Relaxed structures: I41md NbAs(001) on Fd-3m YRh2(110)

10 cells of NbAs(001) on 3 of YRh2(110), with [2-10] along [001]; the film is strained by +2.8% and −3.1% in the plane and +0.4% along its normal. The learned potential PET-MAD placed the film on the substrate, for up to three pairs of terminations. DFT then relaxed up to 6 Å on each side of the interface, with the rest of the substrate held and the rest of the film rigid, and the same atoms of each slab alone.

The interface (40 As, 40 Nb, 60 Rh and 30 Y atoms), relaxed in r2SCAN+rVV10:
170
Lattice="0 7.4819 0 -15.8714 0 0 0 0 36" pbc="T T F"
Y -15.864 2.005 6.518
Y -10.574 2.005 6.518
Y -5.284 2.005 6.518
Y -13.219 7.344 6.518
Y -7.928 7.344 6.518
Y -2.638 7.344 6.518
Rh -14.545 4.677 6.595
Rh -11.898 4.67 6.595
Rh -9.255 4.677 6.595
Rh -6.608 4.67 6.595
Rh -3.964 4.677 6.595
Rh -1.317 4.67 6.595
Rh -13.224 2.751 7.631
Rh -7.934 2.751 7.631
Rh -2.643 2.751 7.631
Rh -10.58 6.596 7.631
Rh -5.29 6.596 7.631
Rh 0.001 6.596 7.631
Rh -14.545 0.931 9.008
Rh -11.9 0.936 9.006
Rh -9.255 0.931 9.008
Rh -6.609 0.936 9.006
Rh -3.964 0.931 9.008
Rh -1.319 0.936 9.006
Y -15.868 3.762 9.111
Y -10.578 3.762 9.111
Y -5.287 3.762 9.111
Y -13.223 5.59 9.113
Y -7.932 5.59 9.113
Y -2.642 5.59 9.113
Rh -13.226 2.803 10.301
Rh -7.935 2.803 10.301
Rh -2.645 2.803 10.301
Rh -10.581 6.547 10.302
Rh -5.29 6.547 10.302
Rh 0 6.547 10.302
Y -13.226 0 11.673
Y -7.936 0 11.673
Y -2.645 0 11.673
Y -10.581 1.871 11.673
Y -5.29 1.871 11.673
Y 0 1.871 11.673
Rh -14.549 4.676 11.673
Rh -11.904 4.676 11.673
Rh -9.258 4.676 11.673
Rh -6.613 4.676 11.673
Rh -3.968 4.676 11.673
Rh -1.323 4.676 11.673
Rh -13.226 2.806 12.996
Rh -7.936 2.806 12.996
Rh -2.645 2.806 12.996
Rh -10.581 6.547 12.996
Rh -5.29 6.547 12.996
Rh 0 6.547 12.996
Rh -14.541 0.949 14.293
Rh -6.636 0.913 14.323
Rh -3.972 0.921 14.296
Rh -1.321 0.935 14.256
Rh -11.877 0.955 14.323
Y -15.848 3.792 14.302
Y -5.328 3.765 14.288
Y -13.187 5.585 14.288
Y -2.667 5.565 14.307
Rh -9.255 0.932 14.392
Y -10.562 3.77 14.361
Y -7.955 5.583 14.358
Rh -2.628 2.831 15.593
Rh -13.175 2.893 15.612
Rh -5.338 6.454 15.607
Rh -0.008 6.523 15.592
Rh -7.917 2.863 15.657
Rh -10.599 6.485 15.663
Y -13.256 0.014 16.771
Y -5.254 1.853 16.773
Y -0.046 1.892 16.833
Y -2.587 7.468 16.846
Y -10.501 2.163 17.044
Rh -3.949 4.6 17.034
Rh -14.553 4.751 17.031
Rh -1.317 4.683 17.064
Y -8.007 7.169 17.06
Rh -6.538 4.647 17.283
Rh -11.967 4.691 17.305
Rh -9.249 4.668 17.407
Rh -4.835 6.752 18.146
Rh -7.582 2.189 18.202
Rh -13.679 2.592 18.158
Rh -2.481 2.672 18.22
Rh -0.139 6.69 18.219
Rh -10.938 7.173 18.212
Nb -15.771 3.982 19.508
Nb -2.721 5.385 19.515
Nb -7.647 4.166 19.732
Nb -10.832 5.201 19.732
Nb -1.3 0.945 19.802
Nb -4.536 2.4 19.776
Nb -13.95 6.971 19.778
Nb -9.245 0.946 19.854
Nb -12.189 2.35 19.961
Nb -6.284 7.027 19.97
As -3.686 0.118 20.627
As -14.788 1.774 20.626
As -13.275 4.648 20.666
As -5.208 4.723 20.668
As -11.581 0.052 20.797
As -6.906 1.842 20.795
As -9.87 3.156 20.84
As -2.138 3.225 20.752
As -0.476 6.144 20.752
As -8.608 6.216 20.832
Nb -15.572 0.201 22.683
Nb -2.905 1.686 22.684
Nb -14.001 3.171 22.689
Nb -6.049 3.253 22.741
Nb -1.304 4.685 22.74
Nb -12.43 6.117 22.74
Nb -4.474 6.2 22.689
Nb -7.682 0.232 22.752
Nb -10.798 1.657 22.754
Nb -9.238 4.687 22.811
As -13.211 0.924 23.689
As -5.268 0.964 23.688
As -0.512 2.427 23.688
As -8.427 2.455 23.742
As -11.631 3.893 23.714
As -3.672 3.95 23.7
As -14.807 5.419 23.7
As -6.846 5.479 23.713
As -10.051 6.916 23.741
As -2.093 6.942 23.689
Nb -11.619 0.196 25.648
Nb -3.683 0.196 25.648
Nb -14.793 1.693 25.648
Nb -6.858 1.693 25.648
Nb -10.032 3.189 25.648
Nb -2.096 3.189 25.648
Nb -13.206 4.685 25.648
Nb -5.271 4.685 25.648
Nb -8.445 6.182 25.648
Nb -0.509 6.182 25.648
As -9.239 0.944 26.642
As -1.304 0.944 26.642
As -12.414 2.441 26.642
As -4.478 2.441 26.642
As -15.588 3.937 26.642
As -7.652 3.937 26.642
As -10.827 5.433 26.642
As -2.891 5.433 26.642
As -14.001 6.93 26.642
As -6.065 6.93 26.642
Nb -13.209 0.948 28.649
Nb -5.273 0.948 28.649
Nb -8.448 2.445 28.649
Nb -0.512 2.445 28.649
Nb -11.622 3.941 28.649
Nb -3.686 3.941 28.649
Nb -14.796 5.437 28.649
Nb -6.861 5.437 28.649
Nb -10.035 6.934 28.649
Nb -2.099 6.934 28.649
As -15.591 0.2 29.584
As -7.655 0.2 29.584
As -10.83 1.696 29.584
As -2.894 1.696 29.584
As -14.004 3.193 29.584
As -6.068 3.193 29.584
As -9.243 4.689 29.584
As -1.307 4.689 29.584
As -12.417 6.186 29.584
As -4.481 6.186 29.584

The strained slab of I41md NbAs(001) alone (40 As and 40 Nb atoms), relaxed in r2SCAN+rVV10:
80
Lattice="0 7.4819 0 -15.8714 0 0 0 0 23.04" pbc="T T F"
Nb -9.402 0.969 6.621
Nb -12.111 2.347 6.576
Nb -4.527 2.452 6.618
Nb -10.731 5.414 6.622
Nb -3.185 5.506 6.579
Nb -5.88 6.912 6.622
Nb -1.292 1.112 6.727
Nb -7.681 3.93 6.652
Nb -14.01 6.775 6.739
As -14.636 1.636 7.184
As -0.669 6.248 7.167
Nb -15.583 3.946 7.26
As -6.898 1.665 7.426
As -8.382 6.214 7.43
As -11.631 0.109 7.55
As -3.651 0.274 7.55
As -2.264 3.284 7.48
As -13.02 4.59 7.456
As -9.947 3.208 7.583
As -5.373 4.65 7.555
Nb -15.58 0.188 9.313
Nb -7.641 0.194 9.458
Nb -10.825 1.676 9.502
Nb -2.881 1.728 9.51
Nb -13.95 3.162 9.457
Nb -6.088 3.164 9.494
Nb -9.202 4.705 9.498
Nb -1.337 4.704 9.467
Nb -12.403 6.137 9.505
Nb -4.468 6.184 9.491
As -13.219 0.91 10.446
As -0.483 2.431 10.431
As -14.801 5.432 10.429
As -2.074 6.953 10.445
As -5.263 0.938 10.466
As -8.446 2.43 10.469
As -11.592 3.916 10.474
As -3.699 3.95 10.473
As -6.842 5.437 10.467
As -10.022 6.927 10.468
Nb -11.612 0.192 12.395
Nb -3.676 0.192 12.395
Nb -14.786 1.688 12.395
Nb -6.85 1.688 12.395
Nb -10.024 3.184 12.395
Nb -2.089 3.184 12.395
Nb -13.199 4.681 12.395
Nb -5.263 4.681 12.395
Nb -8.437 6.177 12.395
Nb -0.502 6.177 12.395
As -9.232 0.94 13.389
As -1.296 0.94 13.389
As -12.406 2.436 13.389
As -4.471 2.436 13.389
As -15.581 3.932 13.389
As -7.645 3.932 13.389
As -10.819 5.429 13.389
As -2.884 5.429 13.389
As -13.993 6.925 13.389
As -6.058 6.925 13.389
Nb -13.201 0.944 15.396
Nb -5.266 0.944 15.396
Nb -8.44 2.44 15.396
Nb -0.504 2.44 15.396
Nb -11.614 3.936 15.396
Nb -3.679 3.936 15.396
Nb -14.789 5.433 15.396
Nb -6.853 5.433 15.396
Nb -10.027 6.929 15.396
Nb -2.091 6.929 15.396
As -15.584 0.196 16.331
As -7.648 0.196 16.331
As -10.822 1.692 16.331
As -2.886 1.692 16.331
As -13.997 3.188 16.331
As -6.061 3.188 16.331
As -9.235 4.685 16.331
As -1.299 4.685 16.331
As -12.409 6.181 16.331
As -4.474 6.181 16.331

The interface (40 As, 40 Nb, 60 Rh and 30 Y atoms), relaxed in r2SCAN+rVV10:
170
Lattice="0 7.4819 0 -15.8714 0 0 0 0 38.4" pbc="T T F"
Rh -13.218 3.053 7.236
Rh -7.927 3.053 7.236
Rh -2.637 3.053 7.236
Y -15.867 3.522 8.187
Y -10.576 3.522 8.187
Y -5.286 3.522 8.187
Y -13.224 5.655 8.335
Y -7.933 5.655 8.335
Y -2.643 5.655 8.335
Rh -14.544 0.922 8.49
Rh -11.902 0.925 8.489
Rh -9.254 0.922 8.49
Rh -6.611 0.925 8.489
Rh -3.963 0.922 8.49
Rh -1.321 0.925 8.489
Rh -10.58 6.462 9.523
Rh -5.289 6.462 9.523
Rh 0.001 6.462 9.523
Rh -13.223 2.768 9.745
Rh -7.933 2.768 9.745
Rh -2.642 2.768 9.745
Rh -14.56 4.656 10.931
Rh -11.894 4.658 10.93
Rh -9.269 4.656 10.931
Rh -6.604 4.658 10.93
Rh -3.979 4.656 10.931
Rh -1.313 4.658 10.93
Y -10.581 1.873 10.992
Y -5.291 1.873 10.992
Y 0 1.873 10.992
Y -13.227 7.465 10.997
Y -7.937 7.465 10.997
Y -2.646 7.465 10.997
Rh -10.582 6.548 12.229
Rh -5.291 6.548 12.229
Rh -0.001 6.548 12.229
Rh -13.226 2.828 12.332
Rh -7.936 2.828 12.332
Rh -2.645 2.828 12.332
Rh -14.549 0.935 13.612
Rh -11.904 0.935 13.612
Rh -9.258 0.935 13.612
Rh -6.613 0.935 13.612
Rh -3.968 0.935 13.612
Rh -1.323 0.935 13.612
Y -10.581 3.741 13.612
Y -5.29 3.741 13.612
Y 0 3.741 13.612
Y -13.226 5.611 13.612
Y -7.936 5.611 13.612
Y -2.645 5.611 13.612
Rh -7.922 2.745 14.948
Rh -13.266 2.808 14.932
Rh -2.619 2.811 14.935
Rh -10.551 6.516 14.876
Rh -5.317 6.526 14.937
Rh -0.003 6.585 14.959
Y -13.263 0.068 16.153
Y -10.559 1.794 16.16
Y -5.286 1.777 16.155
Rh -9.239 4.62 16.238
Rh -11.925 4.687 16.158
Rh -3.938 4.708 16.224
Y -2.602 0.023 16.266
Y -15.867 1.895 16.331
Rh -6.608 4.604 16.299
Rh -14.573 4.723 16.291
Rh -1.326 4.737 16.319
Y -7.904 7.383 16.322
Rh -13.226 2.843 17.513
Rh -2.644 2.809 17.495
Rh -10.636 6.573 17.474
Rh -7.945 2.588 17.55
Rh -5.252 6.546 17.647
Rh -15.866 6.682 17.716
Y -5.292 3.639 18.636
Y -10.583 3.795 18.598
Y -13.325 5.883 18.732
Rh -11.877 0.945 18.823
Rh -4.037 0.985 18.944
Y -0.01 3.695 18.932
Y -7.764 5.484 19
Rh -9.305 0.534 19.059
Rh -6.642 0.763 19.136
Y -2.541 6.023 19.073
Rh -14.5 1.117 19.172
Rh -1.379 1.102 19.174
Rh -8.368 2.713 20.035
Rh -12.761 3.195 20.008
Rh -2.979 3.339 19.969
Nb -15.794 7.332 21.149
Nb -10.925 1.315 21.277
Nb -3.214 1.215 21.43
Nb -4.866 5.75 21.367
Nb -7.976 7.468 21.365
Nb -6.323 2.851 21.523
Nb -9.588 4.325 21.646
Nb -12.585 5.733 21.605
Nb -14.426 2.767 21.666
Nb -1.449 4.234 21.68
As -7.196 5.141 22.34
As -2.39 6.488 22.307
As -13.428 0.516 22.36
As -5.565 0.546 22.379
As -3.961 3.554 22.426
As -15.005 5.136 22.378
As -10.29 6.621 22.426
As -0.845 1.907 22.457
As -8.716 2.09 22.544
As -11.885 3.449 22.464
Nb -1.636 0.504 24.423
Nb -12.733 2.03 24.42
Nb -4.759 2.038 24.407
Nb -15.87 3.533 24.416
Nb -7.916 3.599 24.417
Nb -3.137 5.036 24.374
Nb -11.107 5.065 24.414
Nb -14.251 6.545 24.41
Nb -6.363 6.557 24.387
Nb -9.518 0.569 24.466
As -15.099 1.285 25.393
As -7.127 1.325 25.396
As -10.321 2.819 25.397
As -2.381 2.782 25.385
As -13.495 4.289 25.39
As -5.542 4.311 25.372
As -8.724 5.809 25.402
As -0.777 5.778 25.386
As -11.894 7.296 25.403
As -3.983 7.262 25.378
Nb -13.491 0.555 27.331
Nb -5.555 0.555 27.331
Nb -8.729 2.051 27.331
Nb -0.793 2.051 27.331
Nb -11.903 3.548 27.331
Nb -3.968 3.548 27.331
Nb -15.078 5.044 27.331
Nb -7.142 5.044 27.331
Nb -10.316 6.541 27.331
Nb -2.381 6.541 27.331
As -11.111 1.303 28.325
As -3.175 1.303 28.325
As -14.285 2.8 28.325
As -6.349 2.8 28.325
As -9.524 4.296 28.325
As -1.588 4.296 28.325
As -12.698 5.792 28.325
As -4.762 5.792 28.325
As -7.937 7.289 28.325
As -0.001 7.289 28.325
Nb -15.08 1.307 30.332
Nb -7.145 1.307 30.332
Nb -10.319 2.803 30.332
Nb -2.383 2.803 30.332
Nb -13.493 4.3 30.332
Nb -5.558 4.3 30.332
Nb -8.732 5.796 30.332
Nb -0.796 5.796 30.332
Nb -11.906 7.293 30.332
Nb -3.97 7.293 30.332
As -9.527 0.559 31.267
As -1.591 0.559 31.267
As -12.701 2.055 31.267
As -4.765 2.055 31.267
As -7.94 3.552 31.267
As -0.004 3.552 31.267
As -11.114 5.048 31.267
As -3.178 5.048 31.267
As -14.288 6.545 31.267
As -6.353 6.545 31.267

The interface (40 As, 40 Nb, 60 Rh and 30 Y atoms), relaxed in r2SCAN+rVV10:
170
Lattice="0 7.4819 0 -15.8714 0 0 0 0 38.4" pbc="T T F"
Rh -13.223 2.995 7.44
Rh -7.933 2.995 7.44
Rh -2.642 2.995 7.44
Rh -10.583 6.368 7.438
Rh -5.293 6.368 7.438
Rh -0.002 6.368 7.438
Y -15.869 3.614 8.358
Y -10.579 3.614 8.358
Y -5.288 3.614 8.358
Y -13.226 5.736 8.359
Y -7.936 5.736 8.359
Y -2.645 5.736 8.359
Rh -14.549 0.935 8.651
Rh -11.907 0.933 8.652
Rh -9.258 0.935 8.651
Rh -6.617 0.933 8.652
Rh -3.968 0.935 8.651
Rh -1.326 0.933 8.652
Rh -13.226 2.835 9.942
Rh -7.936 2.835 9.942
Rh -2.645 2.835 9.942
Rh -15.868 6.514 9.941
Rh -10.578 6.514 9.941
Rh -5.287 6.514 9.941
Y -10.582 1.883 11.191
Y -5.292 1.883 11.191
Y -0.001 1.883 11.191
Rh -14.551 4.674 11.209
Rh -11.904 4.677 11.208
Rh -9.26 4.674 11.209
Rh -6.614 4.677 11.208
Rh -3.97 4.674 11.209
Rh -1.323 4.677 11.208
Y -13.226 7.467 11.19
Y -7.936 7.467 11.19
Y -2.645 7.467 11.19
Rh -13.226 2.806 12.566
Rh -7.936 2.806 12.566
Rh -2.645 2.806 12.566
Rh -10.581 6.547 12.566
Rh -5.29 6.547 12.566
Rh 0 6.547 12.566
Rh -14.549 0.935 13.888
Rh -11.904 0.935 13.888
Rh -9.258 0.935 13.888
Rh -6.613 0.935 13.888
Rh -3.968 0.935 13.888
Rh -1.323 0.935 13.888
Y -10.581 3.741 13.888
Y -5.29 3.741 13.888
Y 0 3.741 13.888
Y -13.226 5.611 13.888
Y -7.936 5.611 13.888
Y -2.645 5.611 13.888
Rh -10.566 6.489 15.227
Rh -5.321 6.591 15.232
Rh -7.902 2.694 15.269
Rh -13.309 2.777 15.256
Rh -2.624 2.83 15.278
Rh -15.836 6.667 15.261
Y -10.61 1.744 16.331
Y -2.577 0.132 16.391
Y -5.313 1.849 16.481
Rh -9.234 4.515 16.49
Rh -11.876 4.557 16.504
Rh -6.602 4.633 16.511
Rh -3.974 4.759 16.473
Rh -1.337 4.833 16.455
Y -7.912 7.429 16.546
Y -13.306 7.477 16.529
Rh -14.538 4.765 16.589
Y -15.859 2.047 16.723
Rh -10.464 6.375 17.834
Rh -13.284 2.703 17.916
Rh -5.402 6.556 17.86
Rh -0.116 6.844 17.931
Rh -7.774 2.703 17.972
Rh -2.592 3.181 17.993
Rh -11.756 0.777 18.939
Rh -3.843 1.158 18.887
Y -10.408 3.225 18.934
Y -12.822 5.477 19.003
Y -2.966 6.062 19.032
Rh -9.099 0.722 19.097
Y -5.205 3.655 19.082
Y -0.136 4.419 19.088
Y -7.969 5.446 19.081
Rh -1.17 1.481 19.354
Rh -14.449 0.796 19.548
Rh -6.398 0.786 19.594
Nb -7.589 2.736 21.084
Nb -12.301 1.315 21.24
Nb -0.864 7.231 21.168
Nb -4.23 1.185 21.294
Nb -15.293 2.664 21.343
Nb -2.616 4.062 21.28
Nb -5.765 5.847 21.313
Nb -9.061 7.336 21.365
Nb -10.64 4.406 21.509
Nb -13.85 5.784 21.555
As -5.091 3.483 22.133
As -8.145 5.046 22.148
As -3.317 6.418 22.141
As -6.668 0.586 22.222
As -9.866 2.097 22.229
As -0.32 4.925 22.201
As -1.792 1.902 22.259
As -12.986 3.531 22.269
As -11.461 6.63 22.268
As -14.568 0.527 22.375
Nb -4.24 4.979 24.14
Nb -2.645 0.459 24.215
Nb -5.832 2.02 24.199
Nb -9.002 3.549 24.195
Nb -1.065 3.463 24.221
Nb -12.181 5.033 24.246
Nb -7.411 6.517 24.198
Nb -10.59 0.561 24.258
Nb -13.767 2.025 24.292
Nb -15.373 6.457 24.256
As -0.284 1.231 25.219
As -8.206 1.294 25.184
As -3.461 2.735 25.17
As -11.376 2.797 25.215
As -14.566 4.25 25.221
As -6.619 4.268 25.174
As -1.879 5.705 25.193
As -9.781 5.785 25.195
As -5.031 7.232 25.166
As -12.973 7.258 25.226
Nb -14.559 0.514 27.136
Nb -6.624 0.514 27.136
Nb -9.798 2.01 27.136
Nb -1.862 2.01 27.136
Nb -12.972 3.507 27.136
Nb -5.037 3.507 27.136
Nb -8.211 5.003 27.136
Nb -0.275 5.003 27.136
Nb -11.385 6.5 27.136
Nb -3.449 6.5 27.136
As -12.18 1.262 28.13
As -4.244 1.262 28.13
As -15.354 2.758 28.13
As -7.418 2.758 28.13
As -10.593 4.255 28.13
As -2.657 4.255 28.13
As -13.767 5.751 28.13
As -5.831 5.751 28.13
As -9.005 7.248 28.13
As -1.07 7.248 28.13
Nb -8.214 1.266 30.137
Nb -0.278 1.266 30.137
Nb -11.388 2.762 30.137
Nb -3.452 2.762 30.137
Nb -14.562 4.259 30.137
Nb -6.626 4.259 30.137
Nb -9.801 5.755 30.137
Nb -1.865 5.755 30.137
Nb -12.975 7.251 30.137
Nb -5.039 7.251 30.137
As -10.596 0.518 31.072
As -2.66 0.518 31.072
As -13.77 2.014 31.072
As -5.834 2.014 31.072
As -9.009 3.511 31.072
As -1.073 3.511 31.072
As -12.183 5.007 31.072
As -4.247 5.007 31.072
As -15.357 6.503 31.072
As -7.421 6.503 31.072
